Relaxed structures: F-43m GaAs(110) on Fm-3m Mg2Si(111)

4 cells of GaAs(110) on 5 of Mg2Si(111), with [1-10] along [1-21]; the film is strained by −1.1% and −3.1% in the plane and +1.1% along its normal. The learned potential PET-MAD placed the film on the substrate, for up to three pairs of terminations. DFT then relaxed up to 6 Å on each side of the interface, with the rest of the substrate held and the rest of the film rigid, and the same atoms of each slab alone.

The interface (48 As, 48 Ga, 70 Mg and 35 Si atoms), relaxed in r2SCAN+rVV10:
201
Lattice="0 7.7426 0 -11.1754 -3.8713 0 0 0 61.44" pbc="T T F"
Mg -6.705 -1.288 6.598
Mg -8.94 2.584 6.598
Mg -4.47 2.584 6.598
Mg 0 2.583 6.598
Mg -2.235 6.455 6.598
Si -8.94 0.001 7.276
Si -4.47 0.001 7.276
Si 0 0.001 7.276
Si -6.705 3.872 7.276
Si -2.235 3.872 7.276
Mg -8.939 -2.58 8.267
Mg -11.174 1.291 8.267
Mg -6.704 1.291 8.267
Mg -2.234 1.291 8.267
Mg -4.469 5.163 8.267
Mg -8.939 0 10.047
Mg -4.469 0 10.047
Mg 0.001 0 10.047
Mg -6.704 3.872 10.047
Mg -2.234 3.872 10.047
Si -8.94 -2.58 10.979
Si -6.705 1.291 10.979
Si -2.235 1.291 10.979
Si -4.47 5.162 10.979
Si 0.001 5.162 10.979
Mg -6.705 -1.29 11.875
Mg -8.94 2.581 11.875
Mg -4.47 2.581 11.875
Mg 0 2.581 11.875
Mg -2.235 6.452 11.875
Mg -8.94 -2.581 13.7
Mg -6.705 1.29 13.7
Mg -2.235 1.29 13.7
Mg -4.47 5.162 13.7
Mg 0 5.162 13.7
Si -6.705 -1.29 14.613
Si -8.94 2.581 14.613
Si -4.47 2.581 14.613
Si 0 2.581 14.613
Si -2.235 6.452 14.613
Mg -8.94 0 15.525
Mg -4.47 0 15.525
Mg 0 0 15.525
Mg -6.705 3.871 15.525
Mg -2.235 3.871 15.525
Mg -6.705 -1.29 17.35
Mg -8.94 2.581 17.35
Mg -4.47 2.581 17.35
Mg 0 2.581 17.35
Mg -2.235 6.452 17.35
Si -8.94 0 18.263
Si -4.47 0 18.263
Si 0 0 18.263
Si -6.705 3.871 18.263
Si -2.235 3.871 18.263
Mg -8.94 -2.581 19.175
Mg -6.705 1.29 19.175
Mg -2.235 1.29 19.175
Mg -4.47 5.162 19.175
Mg 0 5.162 19.175
Mg -8.94 0 21
Mg -4.47 0 21
Mg 0 0 21
Mg -6.705 3.871 21
Mg -2.235 3.871 21
Si -8.94 -2.581 21.913
Si -6.705 1.29 21.913
Si -2.235 1.29 21.913
Si -4.47 5.162 21.913
Si 0 5.162 21.913
Mg -6.705 -1.29 22.825
Mg -8.94 2.581 22.825
Mg -4.47 2.581 22.825
Mg 0 2.581 22.825
Mg -2.235 6.452 22.825
Mg -8.94 -2.581 24.65
Mg -6.705 1.29 24.65
Mg -2.235 1.29 24.65
Mg -4.47 5.162 24.65
Mg 0 5.162 24.65
Si -11.172 -1.33 25.531
Si -4.483 2.576 25.541
Si -6.708 -1.31 25.565
Si -8.928 2.614 25.635
Si -2.224 6.481 25.564
Mg -2.218 3.867 26.407
Mg -8.953 -0.003 26.463
Mg -4.5 0.002 26.509
Mg -6.666 3.873 26.491
Mg -0.001 7.732 26.458
Mg -11.165 -1.285 28.274
Mg -6.665 -1.323 28.339
Mg -4.467 2.637 28.279
Mg -2.247 6.451 28.304
Mg -8.953 2.603 28.441
Si -2.192 3.882 29.026
Si -8.976 0.002 29.094
Si -4.501 -0.017 29.244
Si -6.569 3.901 29.432
Si -0.004 0.002 29.551
Mg -6.742 1.233 29.967
Mg -2.384 1.414 29.954
Mg -0.009 5.063 30.041
Mg -8.935 -2.438 30.149
Mg -4.171 5.207 30.286
Ga -0.625 -0.179 32.119
Ga -6.386 3.73 32.19
As -7.87 1.819 32.304
As -2.235 5.66 32.255
As -7.792 -2.073 32.428
As -2.161 1.681 32.458
Ga -6.514 -0.102 32.759
Ga -0.989 3.689 32.793
As -10.493 3.649 34.286
As -4.892 3.714 34.267
Ga -3.382 5.602 34.416
Ga -9.064 -2.16 34.465
As -10.439 -0.167 34.466
As -4.84 -0.199 34.463
Ga -8.996 1.774 34.466
Ga -3.473 1.78 34.475
Ga -0.624 -0.187 36.382
Ga -6.188 3.701 36.373
As -7.675 -2.142 36.454
Ga -6.252 -0.202 36.459
As -2.072 1.749 36.456
As -7.634 1.767 36.461
Ga -0.661 3.694 36.467
As -2.076 5.631 36.457
Ga -9.029 -2.12 38.458
As -10.458 -0.184 38.458
As -4.87 -0.184 38.458
Ga -9.029 1.751 38.458
Ga -3.441 1.751 38.458
As -10.458 3.688 38.458
As -4.87 3.688 38.458
Ga -3.441 5.622 38.458
As -7.664 -2.119 40.477
Ga -6.235 -0.185 40.477
Ga -0.647 -0.185 40.477
As -7.664 1.752 40.477
As -2.076 1.752 40.477
Ga -6.235 3.687 40.477
Ga -0.647 3.687 40.477
As -2.076 5.623 40.477
Ga -9.029 -2.12 42.496
As -10.458 -0.184 42.496
As -4.87 -0.184 42.496
Ga -9.029 1.751 42.496
Ga -3.441 1.751 42.496
As -10.458 3.688 42.496
As -4.87 3.688 42.496
Ga -3.441 5.622 42.496
As -7.664 -2.119 44.515
Ga -6.235 -0.185 44.515
Ga -0.647 -0.185 44.515
As -7.664 1.752 44.515
As -2.076 1.752 44.515
Ga -6.235 3.687 44.515
Ga -0.647 3.687 44.515
As -2.076 5.623 44.515
Ga -9.029 -2.12 46.535
As -10.458 -0.184 46.535
As -4.87 -0.184 46.535
Ga -9.029 1.751 46.535
Ga -3.441 1.751 46.535
As -10.458 3.688 46.535
As -4.87 3.688 46.535
Ga -3.441 5.622 46.535
As -7.664 -2.119 48.554
Ga -6.235 -0.185 48.554
Ga -0.647 -0.185 48.554
As -7.664 1.752 48.554
As -2.076 1.752 48.554
Ga -6.235 3.687 48.554
Ga -0.647 3.687 48.554
As -2.076 5.623 48.554
Ga -9.044 -2.121 50.55
Ga -9.044 1.75 50.55
Ga -3.456 1.75 50.55
Ga -3.456 5.621 50.55
As -10.484 -0.185 50.591
As -4.896 -0.185 50.591
As -10.484 3.686 50.591
As -4.896 3.686 50.591
As -7.659 -2.124 52.562
As -7.659 1.747 52.562
As -2.072 1.747 52.562
As -2.072 5.618 52.562
Ga -6.217 -0.189 52.684
Ga -0.629 -0.189 52.684
Ga -6.217 3.683 52.684
Ga -0.629 3.683 52.684
Ga -9.444 -2.128 54.175
Ga -9.444 1.744 54.175
Ga -3.856 1.744 54.175
Ga -3.856 5.615 54.175
As -10.656 -0.193 54.871
As -5.069 -0.193 54.871
As -10.656 3.679 54.871
As -5.069 3.679 54.871

The strained slab of F-43m GaAs(110) alone (48 As and 48 Ga atoms), relaxed in r2SCAN+rVV10:
96
Lattice="0 7.7426 0 -11.1754 -3.8713 0 0 0 35.84" pbc="T T F"
As -7.857 -2.12 6.548
As -7.857 1.751 6.548
As -2.269 1.751 6.548
As -2.269 5.622 6.548
Ga -6.646 -0.185 7.251
Ga -1.058 -0.185 7.251
Ga -6.646 3.687 7.251
Ga -1.058 3.686 7.252
Ga -9.003 -2.119 8.736
Ga -9.003 1.752 8.736
Ga -3.415 1.752 8.736
Ga -3.415 5.623 8.736
As -10.449 -0.183 8.861
As -4.862 -0.183 8.86
As -10.45 3.688 8.861
As -4.862 3.688 8.86
As -7.688 -2.118 10.827
As -7.688 1.753 10.827
As -2.1 1.753 10.827
As -2.1 5.624 10.827
Ga -6.246 -0.183 10.877
Ga -0.659 -0.183 10.877
Ga -6.246 3.689 10.877
Ga -0.659 3.689 10.877
Ga -9.027 -2.118 12.872
As -10.456 -0.182 12.872
As -4.869 -0.182 12.872
Ga -9.027 1.753 12.872
Ga -3.44 1.753 12.872
As -10.456 3.69 12.872
As -4.869 3.69 12.872
Ga -3.44 5.624 12.872
As -7.663 -2.117 14.891
Ga -6.234 -0.183 14.891
Ga -0.646 -0.183 14.891
As -7.663 1.754 14.891
As -2.075 1.754 14.891
Ga -6.234 3.689 14.891
Ga -0.646 3.689 14.891
As -2.075 5.625 14.891
Ga -9.027 -2.118 16.911
As -10.456 -0.182 16.911
As -4.869 -0.182 16.911
Ga -9.027 1.753 16.911
Ga -3.44 1.753 16.911
As -10.456 3.69 16.911
As -4.869 3.69 16.911
Ga -3.44 5.624 16.911
As -7.663 -2.117 18.93
Ga -6.234 -0.183 18.93
Ga -0.646 -0.183 18.93
As -7.663 1.754 18.93
As -2.075 1.754 18.93
Ga -6.234 3.689 18.93
Ga -0.646 3.689 18.93
As -2.075 5.625 18.93
Ga -9.027 -2.118 20.949
As -10.456 -0.182 20.949
As -4.869 -0.182 20.949
Ga -9.027 1.753 20.949
Ga -3.44 1.753 20.949
As -10.456 3.69 20.949
As -4.869 3.69 20.949
Ga -3.44 5.624 20.949
As -7.663 -2.117 22.968
Ga -6.234 -0.183 22.968
Ga -0.646 -0.183 22.968
As -7.663 1.754 22.968
As -2.075 1.754 22.968
Ga -6.234 3.689 22.968
Ga -0.646 3.689 22.968
As -2.075 5.625 22.968
Ga -9.043 -2.119 24.964
As -10.482 -0.183 25.006
As -4.895 -0.183 25.006
Ga -9.043 1.752 24.964
Ga -3.455 1.752 24.964
As -10.482 3.688 25.006
As -4.895 3.688 25.006
Ga -3.455 5.623 24.964
As -7.658 -2.123 26.977
As -7.658 1.749 26.977
As -2.07 1.749 26.977
As -2.07 5.62 26.977
Ga -6.216 -0.187 27.099
Ga -0.628 -0.187 27.099
Ga -6.216 3.685 27.099
Ga -0.628 3.685 27.099
Ga -9.443 -2.126 28.59
Ga -9.443 1.745 28.59
Ga -3.855 1.746 28.59
Ga -3.855 5.617 28.59
As -10.655 -0.191 29.285
As -5.067 -0.191 29.285
As -10.655 3.681 29.285
As -5.067 3.681 29.285
